Relaxed structures from a DFT study of these cases:
- N on O's site with added F near the interface of amorphous SiO2 on amorphous InGaZnO4 (model 2)
- N on O's site near the interface of amorphous SiO2 on amorphous InGaZnO4 (model 2)

They can include metastable forms and reference structures, such as a clean host or a free molecule. Learned potentials proposed many of the starting structures, and made any amorphous part.

A periodic cell (Ga20In20NO149Si35Zn20, charge +2, net moment 1 μB), relaxed in HSE06:
245
Lattice="11 0 0 0 11 0 0 0 26.7144" pbc="T T T"
O 1.311 6.987 -0.001
In 10.967 9.178 0.026
O 3.598 9.149 0.109
Zn 8.95 1.186 0.192
O 6.939 1.395 0.182
Zn 10.689 3.471 0.492
O 7.191 3.893 0.52
O 6.718 6.88 0.69
O 6.845 9.446 0.878
Zn 5.855 0.057 0.951
Ga 2.56 10.576 1.048
O 9.717 10.624 0.985
Zn 2.762 7.671 1.166
O 9.878 7.937 1.3
Zn 2.395 2.642 1.635
Zn 10.994 6.401 1.633
O 3.982 6.334 1.691
O 1.514 9.19 1.741
O 4.197 0.135 1.808
O 9.509 2.463 1.766
O 0.987 4.152 1.834
O 9.105 5.41 1.934
O 1.599 0.932 2.031
In 8.574 9.261 2.245
Zn 10.511 0.792 2.408
In 7.89 3.534 2.588
In 5.749 6.767 2.555
O 3.467 3.398 2.992
O 1.391 6.789 2.972
In 2.892 5.345 3.178
O 7.436 7.79 3.371
O 6.571 2.197 3.469
Ga 4.519 10.398 3.494
In 0.07 3.616 3.59
O 6.826 5.215 3.594
Ga 8.585 6.161 3.618
Ga 1.623 8.578 3.552
O 8.919 10.86 3.557
O 3.549 8.849 3.669
O 6.314 10.349 3.765
Zn 1.894 0.773 4.012
Zn 4.752 2.541 4.128
O 0.232 1.71 4.212
O 9.24 4.164 4.283
Ga 7.337 0.791 4.412
O 4.489 6.364 4.392
O 9.857 7.095 4.468
O 0.944 10.046 4.495
O 3.752 0.736 4.575
O 1.502 4.664 4.97
Zn 10.118 0.216 5.108
Zn 6.943 8.802 5.054
Ga 5.816 5.267 5.295
O 1.852 7.836 5.423
Ga 3.762 7.826 5.397
O 8.629 1.402 5.633
In 0.288 6.332 5.632
O 4.491 3.91 5.676
O 5.081 9.1 5.933
O 6.7 6.799 6.138
O 6.143 1.099 6.205
In 9.053 3.286 6.309
Ga 2.716 3.955 6.272
O 7.108 4.271 6.328
Ga 1.164 9.574 6.342
O 8.141 9.671 6.313
In 4.387 0.085 6.522
O 0.131 0.115 6.783
O 2.566 2.222 6.896
O 9.652 5.29 6.87
O 3.986 6.888 7.043
Ga 7.876 5.852 7.239
Zn 7.818 0.422 7.299
Zn 6.193 2.799 7.254
N 10.867 8.53 7.328
O 2.744 9.929 7.254
Ga 0.88 1.571 7.518
O 10.76 2.991 7.528
Zn 5.666 7.853 7.451
O 0.312 7.326 7.603
Ga 8.98 8.847 7.707
O 2.05 4.925 7.761
O 7.981 2.226 8.182
Zn 0.097 4.733 8.26
Ga 3.051 6.3 8.443
O 8.302 7.305 8.416
O 4.52 0.533 8.63
Zn 3.303 2.232 8.812
O 5.223 3.146 8.883
O 7.233 5.157 8.936
O 8.258 10.028 8.987
O 5.332 8.628 9.128
O 1.574 1.262 9.207
In 3.543 9.708 9.156
O 10.548 5.941 9.66
O 2.324 7.493 9.72
Ga 5.691 4.66 9.825
O 4.284 5.859 9.777
Ga 8.555 2.559 9.882
Ga 8.665 5.899 9.893
O 9.926 1.379 10.23
Ga 0.575 7.284 10.312
Zn 9.593 10.506 10.3
In 5.346 1.377 10.382
In 6.926 8.882 10.425
Ga 0.637 1.9 10.621
O 8.991 4.161 10.716
O 10.987 9.03 10.741
O 3.669 2.531 10.797
O 1.041 3.652 11.032
O 3.269 10.431 11.023
O 7.25 1.958 11.119
O 8.143 7.098 11.218
Ga 3.864 6.957 11.277
O 5.887 10.588 11.369
O 6.02 4.752 11.642
Ga 2.772 3.773 11.717
O 8.457 9.74 11.779
Zn 10.533 4.619 11.855
O 5.469 7.819 11.914
In 1.491 10.03 11.901
O 0.107 6.591 12.108
O 0.825 0.997 12.217
O 3.101 5.55 12.261
O 2.853 8.178 12.34
In 9.632 8.162 12.483
Zn 7.032 3.372 12.555
In 7.364 0.331 12.683
In 4.394 9.661 12.74
In 6.834 6.328 12.788
Zn 1.542 7.098 13.32
O 2.679 3.334 13.497
O 6.148 1.98 13.581
O 8.056 4.677 13.623
O 0.393 8.899 13.564
O 10.419 3.619 13.668
O 8.961 0.691 13.874
In 0.94 2.155 13.917
O 2.467 10.411 13.856
O 8.342 7.387 13.951
O 5.662 10.582 14.136
In 3.518 5.028 14.303
O 5.322 6.179 14.371
Si 9.193 4.107 14.648
Si 1.2 9.844 14.662
Si 5.594 1.079 14.814
O 0.171 0.044 15.046
O 2.195 6.506 15.101
Si 9.523 10.954 15.162
O 4.111 1.49 15.286
O 9.011 9.434 15.255
Si 8.223 8.055 15.434
O 8.466 2.961 15.507
O 4.085 8.179 15.618
Si 5.354 7.176 15.681
O 6.635 8.123 15.72
O 1.617 2.479 15.764
O 9.819 5.124 15.76
O 1.556 8.95 15.942
O 6.592 1.204 16.086
Si 2.6 7.738 16.127
Si 3.14 2.411 16.175
O 3.894 3.963 16.177
O 9.139 0.661 16.546
Si 8.019 1.816 16.548
O 8.853 7.285 16.677
O 5.183 6.158 16.921
Si 9.396 5.845 17.157
Si 4.695 4.711 17.449
O 3.162 1.954 17.699
O 2.669 7.415 17.68
O 5.944 3.834 17.877
O 8.243 5.028 17.924
O 8.016 2.383 18.047
O 10.584 6.126 18.2
O 0.748 0.777 18.4
Si 7.423 3.788 18.544
O 3.671 4.85 18.654
Si 2.006 1.763 18.805
Si 2.628 7.886 19.235
O 9.865 9.763 19.235
O 1.395 3.183 19.262
O 3.031 9.43 19.443
Si 10.859 0.029 19.548
Si 10.891 6.543 19.745
O 1.159 7.528 19.762
O 2.88 1.062 19.973
O 7.403 3.817 20.143
O 3.664 7.018 20.095
Si 3.823 5.425 20.171
O 9.941 1.121 20.335
O 9.723 7.425 20.445
O 0.169 5.157 20.545
Si 2.564 10.575 20.503
Si 9.304 8.983 20.586
O 0.969 10.457 20.589
Si 1.278 3.981 20.664
O 5.287 5.189 20.712
O 7.714 9.027 20.936
O 2.69 4.688 21.038
Si 6.533 4.432 21.359
Si 9.385 0.585 21.766
O 0.981 2.857 21.78
O 9.822 9.979 21.816
O 7.766 0.52 21.858
O 3.195 10.45 21.953
O 7.392 5.512 22.154
Si 7.25 9.992 22.182
O 5.945 3.25 22.277
O 5.661 9.843 22.264
O 10.005 1.527 22.918
Si 4.421 10.584 22.961
Si 0.429 2.263 23.157
O 4.902 1.076 23.325
O 8.859 7.409 23.337
O 9.637 5.003 23.353
Si 8.278 5.896 23.436
Si 5.338 2.591 23.591
O 7.837 9.715 23.681
O 1.347 1.205 23.99
O 3.974 3.318 24.143
O 0.451 3.475 24.218
O 0.953 6.005 24.313
Si 8.883 8.669 24.347
O 3.915 9.892 24.32
Si 10.774 4.903 24.46
O 6.453 2.75 24.769
O 7.503 5.612 24.794
O 10.306 9.208 24.814
O 3.182 7.365 24.896
Si 4.034 8.674 25.344
Si 2.068 6.32 25.436
O 5.604 8.308 25.432
Si 1.173 1.26 25.604
Si 3.465 3.471 25.656
O 8.191 8.144 25.752
O 2.801 4.916 25.884
O 10.191 4.928 26
O 10.746 1.8 26.145
O 2.352 2.345 26.196
O 1.51 10.803 26.221
Si 6.322 2.832 26.378
Si 6.777 8.231 26.509
O 4.72 3.105 26.657
In 8.271 5.658 26.668

A periodic cell (Ga20In20NO149Si35Zn20, charge +1), relaxed in HSE06:
245
Lattice="11 0 0 0 11 0 0 0 26.7144" pbc="T T T"
In 8.325 5.717 0.005
In 10.978 9.104 0.01
O 3.585 9.128 0.081
Zn 9.015 1.215 0.218
O 6.973 1.437 0.155
O 7.232 3.913 0.5
Zn 10.755 3.556 0.559
O 6.682 6.888 0.694
Zn 5.861 0.106 0.873
O 6.807 9.463 0.856
O 9.734 10.608 0.972
Zn 2.722 7.643 1.119
Ga 2.571 10.542 1.056
O 9.765 7.944 1.261
Zn 2.428 2.544 1.683
O 3.91 6.311 1.668
O 4.222 0.144 1.764
O 9.568 2.483 1.832
O 1.538 9.151 1.786
O 1.06 4.066 1.962
O 9.04 5.388 1.998
O 1.617 0.858 2.097
In 8.495 9.291 2.24
Zn 10.677 6.649 2.256
Zn 10.532 0.726 2.444
In 5.684 6.741 2.549
In 7.857 3.495 2.569
O 3.629 3.37 2.858
In 2.841 5.229 3.096
O 1.392 6.812 3.156
O 7.402 7.738 3.369
O 6.592 2.137 3.47
Ga 4.594 10.432 3.457
In 10.964 3.517 3.622
O 6.724 5.141 3.581
Ga 1.788 8.663 3.604
O 3.682 8.854 3.619
O 8.956 10.851 3.551
Ga 8.42 6.045 3.735
O 6.379 10.331 3.751
Zn 1.904 0.746 4.101
Zn 4.778 2.528 4.123
O 9.912 6.945 4.234
O 0.226 1.636 4.271
O 9.152 4.135 4.336
O 4.452 6.33 4.35
Ga 7.375 0.771 4.453
O 3.792 0.722 4.559
O 0.953 10.014 4.592
O 1.527 4.57 4.911
Zn 6.969 8.773 5.051
Zn 10.113 0.11 5.179
Ga 5.713 5.225 5.314
In 0.529 6.395 5.315
Ga 3.892 7.803 5.411
O 2.027 7.927 5.459
O 4.411 3.853 5.623
O 8.662 1.369 5.677
O 6.732 6.769 6.038
O 5.147 9.098 5.965
O 6.19 1.037 6.239
O 8.307 9.622 6.178
Ga 2.677 3.887 6.299
O 6.964 4.223 6.346
In 9.014 3.255 6.411
In 4.39 0.103 6.541
Ga 1.184 9.52 6.483
O 0.102 0.042 6.896
O 2.572 2.136 6.889
O 4.164 6.759 7.001
O 9.429 5.184 7.05
Zn 7.881 0.372 7.335
Zn 6.169 2.736 7.313
Ga 7.724 5.781 7.28
O 0.357 6.985 7.26
O 2.783 9.984 7.268
Ga 0.861 1.562 7.539
O 10.854 3.058 7.459
Zn 5.776 7.836 7.463
N 10.992 8.37 7.541
Ga 9.068 8.772 7.599
O 2.109 4.89 7.777
O 7.98 2.234 8.202
Zn 0.065 4.923 8.193
Ga 3.083 6.33 8.374
O 8.183 7.358 8.366
O 4.54 0.533 8.657
Zn 3.285 2.21 8.847
O 5.178 3.162 8.905
O 8.363 10.038 8.857
O 7.143 5.224 9.008
O 5.412 8.634 9.117
O 1.551 1.288 9.237
In 3.59 9.649 9.166
O 2.34 7.768 9.314
Ga 0.481 7.838 9.362
O 10.597 6.247 9.661
O 4.196 5.894 9.825
Ga 8.716 5.973 9.823
Ga 8.544 2.625 9.898
Ga 5.62 4.675 9.868
Zn 9.622 10.554 10.245
O 9.899 1.434 10.256
In 5.33 1.362 10.422
In 7.004 8.877 10.381
O 9.103 4.246 10.574
O 0.015 9.138 10.634
Ga 0.614 1.928 10.654
O 3.673 2.534 10.839
O 3.334 10.443 11.03
O 7.239 2.02 11.137
O 1.026 3.661 11.096
O 8.105 7.106 11.175
Ga 3.937 6.897 11.383
O 5.946 10.574 11.354
O 5.961 4.773 11.689
O 8.515 9.731 11.713
Ga 2.748 3.748 11.767
In 1.519 10.019 11.843
Zn 10.515 4.656 11.898
O 5.478 7.82 11.971
O 0.852 0.983 12.217
O 2.82 8.129 12.239
O 3.098 5.519 12.32
In 9.683 8.082 12.385
Zn 6.941 3.374 12.618
O 10.846 6.404 12.565
In 7.407 0.306 12.659
In 4.403 9.637 12.729
In 6.866 6.34 12.801
Zn 1.5 7.004 13.201
O 2.689 3.298 13.546
O 0.405 8.952 13.461
O 6.155 1.924 13.605
O 8.057 4.669 13.613
O 10.359 3.477 13.688
O 2.518 10.372 13.831
O 8.959 0.641 13.892
In 0.938 2.116 13.939
O 8.276 7.494 13.915
O 5.681 10.526 14.133
In 3.521 5.01 14.341
O 5.34 6.165 14.397
Si 9.174 4.055 14.646
Si 1.218 9.822 14.596
Si 5.614 1.006 14.831
O 0.203 0.029 15.026
O 2.212 6.489 15.079
Si 9.556 10.936 15.18
O 4.142 1.435 15.326
Si 8.218 8.06 15.432
O 9.04 9.431 15.371
O 8.349 2.97 15.511
O 4.09 8.171 15.623
Si 5.359 7.168 15.699
O 1.637 2.42 15.791
O 9.837 5.029 15.778
O 6.638 8.116 15.788
O 1.539 8.92 15.882
O 6.617 1.104 16.106
Si 2.592 7.723 16.089
Si 3.161 2.369 16.187
O 3.911 3.926 16.191
O 9.21 0.716 16.541
Si 8.015 1.793 16.553
O 8.859 7.215 16.623
O 5.169 6.144 16.938
Si 9.402 5.796 17.14
Si 4.694 4.694 17.457
O 3.184 1.944 17.726
O 2.642 7.421 17.654
O 5.939 3.82 17.904
O 8.252 4.998 17.938
O 7.997 2.351 18.062
O 10.576 6.105 18.198
O 0.753 0.78 18.407
Si 7.423 3.766 18.554
O 3.662 4.835 18.658
Si 2.014 1.763 18.814
Si 2.611 7.888 19.204
O 9.852 9.774 19.233
O 1.401 3.182 19.277
O 3.02 9.431 19.426
Si 10.858 0.031 19.544
Si 10.883 6.538 19.734
O 1.145 7.533 19.746
O 2.869 1.057 19.995
O 3.648 7.024 20.07
O 7.401 3.816 20.157
Si 3.821 5.434 20.162
O 9.953 1.125 20.344
O 9.714 7.427 20.434
Si 2.553 10.562 20.499
O 0.176 5.162 20.551
Si 9.298 8.985 20.581
O 0.959 10.44 20.584
Si 1.286 3.986 20.675
O 5.296 5.227 20.695
O 7.707 9.04 20.931
O 2.699 4.696 21.045
Si 6.518 4.442 21.358
Si 9.4 0.585 21.773
O 0.995 2.863 21.796
O 9.819 9.974 21.816
O 7.78 0.534 21.864
O 3.178 10.423 21.952
O 7.367 5.497 22.196
O 5.657 9.891 22.247
Si 7.248 10.009 22.176
O 5.887 3.265 22.253
O 10.029 1.517 22.929
Si 4.406 10.608 22.951
Si 0.445 2.267 23.175
O 4.846 1.113 23.307
O 8.839 7.402 23.345
O 9.623 4.991 23.37
Si 8.268 5.886 23.469
Si 5.298 2.623 23.583
O 7.819 9.714 23.675
O 1.359 1.218 24.025
O 3.951 3.365 24.153
O 0.456 3.483 24.226
O 0.94 6.015 24.264
Si 8.864 8.669 24.346
O 3.928 9.927 24.323
Si 10.773 4.907 24.469
O 6.44 2.767 24.736
O 7.524 5.619 24.847
O 3.213 7.372 24.792
O 10.284 9.211 24.808
Si 4.03 8.677 25.312
Si 2.056 6.387 25.369
O 5.599 8.309 25.405
Si 1.194 1.287 25.642
Si 3.46 3.533 25.675
O 8.169 8.152 25.752
O 2.761 4.972 25.879
O 10.211 4.937 26.01
O 10.786 1.859 26.199
O 2.381 2.371 26.224
Si 6.345 2.877 26.348
O 1.511 10.821 26.251
Si 6.75 8.23 26.503
O 4.749 3.18 26.635
O 1.311 7.165 26.578

A periodic cell (Ga20In20NO149Si35Zn20, charge +1), relaxed in HSE06:
245
Lattice="11 0 0 0 11 0 0 0 26.7144" pbc="T T T"
O 6.967 1.476 0.147
In 8.398 5.797 0.064
O 3.574 9.092 0.087
Zn 9.008 1.227 0.206
O 7.263 3.958 0.475
Zn 10.747 3.57 0.581
O 6.682 6.924 0.627
Zn 5.842 0.145 0.845
O 6.789 9.504 0.814
O 9.741 10.601 0.932
Ga 2.56 10.531 1.04
Zn 2.649 7.586 1.142
O 9.757 7.884 1.202
O 4.203 0.152 1.749
Zn 2.4 2.569 1.722
O 3.907 6.27 1.653
O 9.554 2.477 1.827
O 1.51 9.184 1.774
O 1.035 4.061 2
O 1.602 0.867 2.091
O 9.015 5.404 2.081
In 8.511 9.284 2.145
Zn 10.55 0.755 2.393
Zn 10.614 6.637 2.353
In 7.877 3.547 2.548
In 5.696 6.705 2.457
O 1.449 6.846 2.915
O 3.529 3.367 3.003
In 2.797 5.268 3.126
O 7.388 7.787 3.245
O 6.598 2.151 3.436
Ga 4.553 10.435 3.431
O 6.671 5.084 3.48
O 8.973 10.847 3.508
Ga 1.761 8.579 3.588
In 10.965 3.594 3.699
O 3.661 8.854 3.672
O 6.331 10.359 3.764
Ga 8.316 6.138 3.943
Zn 1.882 0.728 4.075
Zn 4.79 2.502 4.14
Ga 7.434 0.766 4.33
O 0.237 1.677 4.3
O 4.495 6.319 4.344
O 9.961 6.918 4.271
O 9.124 4.142 4.411
O 3.765 0.707 4.574
O 0.982 9.966 4.565
Zn 6.915 8.75 4.948
O 1.42 4.703 5.009
Zn 10.109 0.171 5.157
Ga 5.778 5.202 5.21
O 2.021 7.754 5.436
Ga 3.883 7.752 5.39
O 8.624 1.425 5.627
O 7.17 6.639 5.558
O 4.451 3.86 5.695
In 0.23 6.452 5.802
O 5.17 9.024 6.008
O 8.13 9.813 6.085
O 6.086 1.155 6.24
Ga 2.659 3.98 6.26
In 8.985 3.312 6.409
O 6.987 4.303 6.415
Ga 1.198 9.47 6.404
In 4.411 0.043 6.518
O 0.122 0.003 6.84
O 2.501 2.268 6.951
O 9.605 5.372 6.985
O 4.289 6.7 7.002
Zn 6.03 2.838 7.243
Ga 7.799 5.889 7.202
O 2.784 9.955 7.232
Zn 7.734 0.548 7.259
N 0.298 8.035 7.304
Ga 0.838 1.517 7.526
O 10.748 2.983 7.564
Zn 5.63 7.964 7.627
Ga 8.47 8.958 7.605
O 2.05 5.052 7.728
O 7.465 7.531 8.087
O 10.149 8.5 8.088
O 7.974 2.299 8.183
Zn 0.148 4.691 8.333
Ga 3.178 6.355 8.393
O 4.503 0.546 8.65
Zn 3.266 2.195 8.829
O 5.248 3.184 8.949
O 7.379 5.168 8.982
O 7.984 10.147 8.953
O 1.549 1.175 9.213
In 3.41 9.761 9.203
Ga 0.459 7.708 9.305
O 5.12 8.616 9.339
O 2.336 7.692 9.399
O 10.57 6.1 9.548
Ga 5.773 4.702 9.832
O 4.313 5.88 9.805
Ga 8.577 2.476 9.89
Ga 8.802 5.699 10.04
O 9.92 1.264 10.179
Zn 9.538 10.388 10.161
In 5.351 1.376 10.391
In 6.823 8.863 10.474
Ga 0.612 1.823 10.634
O 10.986 9.009 10.633
O 9.164 4.027 10.741
O 3.645 2.494 10.791
O 1.024 3.589 11.014
O 7.268 1.931 11.138
O 8.144 7.02 11.142
O 3.221 10.481 11.088
Ga 3.958 6.937 11.324
O 5.848 10.595 11.42
O 6.101 4.735 11.648
Ga 2.747 3.736 11.707
O 8.449 9.65 11.708
In 1.435 9.954 11.862
O 5.516 7.796 12.011
Zn 10.594 4.507 12.052
O 0.792 0.935 12.231
O 3.141 5.504 12.254
In 9.684 8.02 12.35
O 2.851 8.12 12.272
O 10.889 6.342 12.481
Zn 7.042 3.322 12.605
In 7.383 0.253 12.675
In 6.885 6.299 12.826
In 4.336 9.674 12.772
Zn 1.52 6.961 13.175
O 2.657 3.292 13.488
O 0.381 8.898 13.477
O 6.183 1.923 13.618
O 8.11 4.625 13.641
O 10.399 3.41 13.76
O 8.929 0.589 13.912
O 8.318 7.437 13.91
O 2.466 10.369 13.863
In 0.986 2.026 13.96
O 5.657 10.527 14.163
In 3.522 4.975 14.302
O 5.341 6.114 14.386
Si 1.182 9.777 14.62
Si 9.203 4.013 14.698
Si 5.621 1.016 14.842
O 2.208 6.444 15.061
O 0.177 10.99 15.051
Si 9.528 10.896 15.204
O 4.143 1.456 15.313
Si 8.217 8.015 15.423
O 9.045 9.38 15.386
O 8.375 2.94 15.567
O 4.075 8.135 15.584
Si 5.354 7.145 15.671
O 6.627 8.102 15.716
O 1.662 2.431 15.794
O 9.868 5.009 15.804
O 1.514 8.861 15.888
O 6.601 1.105 16.133
Si 2.587 7.676 16.079
Si 3.183 2.38 16.207
O 3.929 3.933 16.188
O 9.181 0.663 16.57
Si 8.006 1.763 16.599
O 8.801 7.159 16.632
O 5.193 6.147 16.931
Si 9.414 5.773 17.164
Si 4.718 4.699 17.458
O 2.662 7.399 17.646
O 3.207 1.954 17.741
O 5.965 3.828 17.904
O 8.304 4.945 17.978
O 7.982 2.311 18.109
O 10.593 6.136 18.195
O 0.774 0.791 18.401
Si 7.434 3.742 18.592
O 3.686 4.841 18.657
Si 2.03 1.772 18.827
Si 2.628 7.894 19.192
O 9.861 9.789 19.219
O 1.42 3.193 19.283
O 3.036 9.439 19.4
Si 10.875 0.038 19.537
Si 10.898 6.56 19.737
O 1.161 7.551 19.738
O 2.883 1.06 20.002
O 3.665 7.036 20.06
O 7.404 3.812 20.19
Si 3.842 5.447 20.161
O 9.981 1.143 20.331
O 9.725 7.447 20.428
O 0.193 5.18 20.544
Si 2.57 10.558 20.492
Si 9.302 9.005 20.572
O 0.977 10.433 20.567
Si 1.303 4.003 20.68
O 5.32 5.253 20.688
O 7.711 9.066 20.918
O 2.718 4.712 21.042
Si 6.516 4.453 21.384
O 7.79 0.563 21.824
Si 9.411 0.607 21.758
O 1.008 2.885 21.801
O 9.832 9.997 21.797
O 3.192 10.409 21.942
O 7.355 5.494 22.245
Si 7.255 10.043 22.162
O 5.846 3.279 22.25
O 5.667 9.916 22.261
O 10.039 1.532 22.916
Si 4.404 10.62 22.962
Si 0.452 2.284 23.179
O 4.832 1.129 23.311
O 8.825 7.439 23.322
O 9.63 5.024 23.377
Si 8.277 5.918 23.497
Si 5.277 2.641 23.591
O 7.855 9.773 23.65
O 1.371 1.244 24.029
O 3.933 3.378 24.167
O 0.443 3.492 24.232
O 0.959 6.014 24.219
Si 8.883 8.71 24.321
O 3.904 9.956 24.333
Si 10.782 4.927 24.474
O 6.429 2.804 24.729
O 3.234 7.381 24.74
O 10.316 9.221 24.775
O 7.58 5.676 24.899
Si 2.068 6.413 25.32
Si 4.02 8.687 25.305
O 5.598 8.351 25.354
Si 1.205 1.313 25.65
Si 3.46 3.565 25.693
O 8.176 8.236 25.728
O 2.759 5.006 25.874
O 10.249 4.965 26.024
O 10.794 1.873 26.21
O 2.383 2.404 26.246
O 1.53 10.843 26.235
Si 6.358 2.929 26.344
O 1.312 7.217 26.497
Si 6.745 8.274 26.453
O 4.758 3.229 26.648
In 0.001 9.076 26.698

A periodic cell (Ga20In20NO149Si35Zn20, net moment 1 μB), relaxed in HSE06:
245
Lattice="11 0 0 0 11 0 0 0 26.7144" pbc="T T T"
In 8.37 5.716 0.036
In 0.009 9.062 0.05
O 6.985 1.424 0.143
O 3.543 9.076 0.116
Zn 9.037 1.173 0.226
O 7.25 3.913 0.514
Zn 10.75 3.524 0.576
O 6.739 6.886 0.715
Zn 5.904 0.117 0.944
O 6.84 9.456 0.892
O 9.764 10.571 0.988
Ga 2.564 10.534 1.1
Zn 2.695 7.583 1.21
O 9.782 7.873 1.294
Zn 2.399 2.547 1.715
O 4.003 6.276 1.663
O 4.249 0.052 1.786
O 9.56 2.429 1.778
O 1.473 9.184 1.797
O 1.047 4.063 1.971
O 9.089 5.342 2.028
O 1.658 0.858 2.156
Zn 10.75 6.577 2.28
In 8.529 9.247 2.258
Zn 10.591 0.722 2.44
In 7.913 3.448 2.574
In 5.757 6.677 2.57
O 3.593 3.356 2.912
O 1.53 6.835 2.917
In 2.89 5.255 3.132
O 6.638 2.038 3.385
O 7.493 7.666 3.421
Ga 4.583 10.306 3.47
O 6.788 5.093 3.61
Ga 1.676 8.609 3.619
O 8.954 10.808 3.558
In 0.056 3.571 3.703
O 3.577 8.786 3.68
Ga 8.519 6.002 3.768
O 6.38 10.232 3.753
Zn 4.837 2.423 4.019
O 0.166 1.636 4.221
Zn 1.925 0.835 4.301
O 10.098 6.772 4.313
Ga 7.384 0.694 4.437
O 9.184 4.087 4.354
O 4.474 6.278 4.372
O 3.875 0.654 4.514
O 0.948 10.023 4.616
O 1.568 4.603 4.983
Zn 6.925 8.716 5.09
Zn 10.099 0.114 5.165
Ga 5.763 5.175 5.306
Ga 3.768 7.739 5.415
O 1.841 7.802 5.467
O 4.574 3.696 5.567
O 8.646 1.374 5.656
In 0.367 6.255 5.851
O 5.064 9.038 5.941
Ga 2.788 3.643 6.12
O 6.696 6.758 6.068
O 6.182 1 6.239
O 8.266 9.616 6.175
O 2.319 1.858 6.279
In 9.031 3.273 6.398
O 7.067 4.247 6.38
In 4.352 0.07 6.521
Ga 1.128 9.491 6.457
O 0.026 0.028 6.916
O 9.575 5.358 6.944
O 4.055 6.696 6.979
O 2.739 9.89 7.238
Zn 7.854 0.398 7.313
Zn 6.18 2.728 7.268
Ga 7.786 5.848 7.274
Ga 0.861 1.565 7.434
O 10.842 3.095 7.484
Zn 5.632 7.776 7.458
N 10.903 8.563 7.658
Ga 8.996 8.852 7.653
O 1.187 6.218 7.795
O 2.813 4.144 7.881
O 8.033 2.263 8.157
Ga 3.003 6.001 8.276
O 8.187 7.382 8.377
Zn 10.966 4.774 8.466
O 4.404 0.611 8.597
Zn 3.285 2.526 8.885
O 8.266 10.102 8.875
O 5.37 3.089 8.98
O 7.144 5.256 8.977
O 5.376 8.714 9.046
O 1.621 1.434 9.106
In 3.532 9.69 9.151
Ga 0.575 7.683 9.261
O 2.465 7.73 9.589
O 10.49 6.246 9.745
O 4.154 5.804 9.766
Ga 8.54 2.577 9.883
Ga 5.627 4.68 9.869
Ga 8.636 5.995 9.873
O 9.932 1.4 10.171
Zn 9.629 10.511 10.216
In 5.285 1.379 10.368
In 6.914 8.912 10.37
O 9.083 4.218 10.541
Ga 0.639 1.94 10.557
O 10.99 9.063 10.59
O 3.686 2.636 10.85
O 0.984 3.712 10.973
O 3.265 10.484 11.016
O 7.253 1.995 11.131
Ga 3.664 7.05 11.141
O 8.004 7.136 11.181
O 5.88 10.609 11.328
Ga 2.695 3.854 11.703
O 5.973 4.773 11.682
O 8.47 9.745 11.68
O 5.32 7.85 11.835
In 1.448 9.993 11.817
Zn 10.474 4.662 11.89
O 0.845 1.016 12.137
O 2.996 5.63 12.234
In 9.63 8.085 12.337
O 2.724 8.213 12.343
In 7.368 0.326 12.615
Zn 6.967 3.389 12.593
O 10.765 6.399 12.62
In 4.329 9.665 12.706
In 6.726 6.402 12.76
Zn 1.414 7.045 13.219
O 2.608 3.397 13.485
O 0.306 8.999 13.469
O 6.139 1.949 13.573
O 8.031 4.709 13.612
O 10.319 3.47 13.657
O 2.424 10.463 13.83
O 8.884 0.639 13.894
In 0.922 2.115 13.88
O 8.165 7.55 13.873
O 5.607 10.555 14.108
In 3.46 5.096 14.262
O 5.27 6.236 14.386
Si 9.146 4.069 14.623
Si 1.143 9.87 14.584
Si 5.57 1.042 14.789
O 0.133 0.075 15.03
O 2.157 6.529 15.087
Si 9.491 10.946 15.179
O 4.102 1.508 15.268
Si 8.155 8.077 15.401
O 9.002 9.433 15.387
O 8.321 2.987 15.501
O 4.03 8.23 15.634
O 1.598 2.459 15.738
Si 5.298 7.228 15.698
O 9.835 5.017 15.77
O 6.583 8.162 15.8
O 1.476 8.964 15.87
O 6.554 1.137 16.082
Si 3.12 2.426 16.141
Si 2.531 7.771 16.084
O 3.854 3.989 16.156
O 9.134 0.718 16.544
Si 7.956 1.812 16.534
O 8.796 7.191 16.567
O 5.11 6.197 16.932
Si 9.381 5.803 17.112
Si 4.652 4.733 17.423
O 3.15 1.977 17.677
O 2.581 7.462 17.651
O 5.916 3.874 17.846
O 8.255 5.003 17.942
O 7.933 2.364 18.048
O 10.55 6.156 18.171
O 0.749 0.784 18.407
Si 7.383 3.789 18.532
O 3.657 4.841 18.661
Si 2.012 1.773 18.791
Si 2.583 7.903 19.206
O 9.873 9.774 19.248
O 1.392 3.184 19.268
O 2.998 9.442 19.441
Si 10.862 0.046 19.558
Si 10.858 6.545 19.718
O 1.129 7.53 19.769
O 2.893 1.071 19.956
O 3.641 7.039 20.046
O 7.34 3.839 20.134
Si 3.803 5.449 20.162
O 9.938 1.131 20.347
O 9.695 7.429 20.433
O 0.137 5.152 20.514
Si 2.567 10.593 20.507
Si 9.299 8.991 20.591
O 0.971 10.494 20.614
Si 1.262 3.991 20.663
O 5.258 5.245 20.751
O 7.71 9.055 20.946
O 2.662 4.726 21.033
Si 6.494 4.444 21.372
Si 9.405 0.589 21.785
O 0.988 2.866 21.787
O 9.83 9.979 21.822
O 7.786 0.539 21.885
O 3.211 10.466 21.953
O 7.371 5.471 22.218
Si 7.26 10.013 22.206
O 5.881 3.247 22.255
O 5.671 9.881 22.293
O 10.046 1.514 22.936
Si 4.417 10.602 22.991
Si 0.464 2.266 23.179
O 8.829 7.405 23.347
O 4.872 1.101 23.36
O 9.644 5.003 23.377
Si 8.279 5.881 23.486
Si 5.313 2.621 23.605
O 7.859 9.726 23.693
O 1.387 1.221 24.021
O 3.966 3.364 24.168
O 0.474 3.484 24.221
O 0.966 6.007 24.268
O 3.917 9.903 24.344
Si 8.887 8.662 24.366
Si 10.794 4.907 24.479
O 6.464 2.789 24.743
O 3.243 7.351 24.791
O 10.316 9.173 24.832
O 7.556 5.618 24.873
Si 2.08 6.382 25.379
Si 4.025 8.662 25.356
O 5.604 8.325 25.453
Si 1.221 1.28 25.646
Si 3.478 3.529 25.696
O 8.181 8.16 25.764
O 2.781 4.968 25.894
O 10.235 4.924 26.019
O 10.803 1.842 26.179
O 2.394 2.374 26.23
O 1.549 10.827 26.261
Si 6.369 2.875 26.36
Si 6.771 8.234 26.532
O 4.77 3.17 26.647
O 1.329 7.159 26.576
